Sc2ZrAs2SeS (Pmmm)

This crystal was modelled from Sc2ZrAs2S2 (Pmmm; itself a randomly generated crystal) by making a 1 + 1 superlattice of S and Se (001) planes ({001} on the underlying tetragonal axes).

How was it computed?
PBEsol: plane-wave DFT (VASP), gave the structure
MACE-MPA-0: machine-learned potential, relaxed for itself

Computing times, on virtual CPUs of a shared server
Method | k-points | One run
PBEsol (VASP) | 7×7×7 | not given
r2SCAN (GPAW) | 7×7×7 | 8.7 min on 4 CPUs
MACE-MPA-0 | n/a | under 1 s on 1 CPU
One run is the wall time to compute the 7-atom cell from scratch, at fixed geometry with those k-points, plus any analysis of its bands, orbitals and charges, which differs between methods.

The density of states is a broadened average over interpolated bands, and can be 20% or more from the value at the Fermi level itself. The formation energy's elemental references include the S8 molecule. The k-mesh alone can make changes of about 3% in the density of states, so its trend here is hardly resolved.

Where are the atoms?
The crystal is orthorhombic (Pmmm). Its primitive cell in JSON:
{"lattice_angstrom": [[5.2801, 0.0, 0.0], [0.0, 5.2559, 0.0], [0.0, 0.0, 5.3802]], "species": ["Se", "S", "Sc", "Sc", "As", "As", "Zr"], "fractional": [[0.0, 0.0, 0.0], [0.0, 0.5, 0.5], [0.5, 0.5, 0.5], [0.0, 0.0, 0.5], [0.5, 0.5, 0.0], [0.5, 0.0, 0.5], [0.5, 0.0, 0.0]]}

What does the calculation predict?
Property | Method and value
Formation energy (eV/atom) | PBEsol gives −1.316, MACE-MPA-0 gives −1.267
Volume per atom (Å³) | PBEsol gives 21.33, MACE-MPA-0 gives 22.04
Bulk modulus (GPa) | MACE-MPA-0 gives 78
Density of states within 0.4 eV of E_F (states/eV per atom) | PBEsol gives 0.36

It has no band gap in PBEsol, and the states at the Fermi level are mainly As p and Sc d.

What is known of its stability?
At 0 K, MACE-MPA-0 finds it unstable, with imaginary vibration at the zone centre (down to 33i cm⁻¹).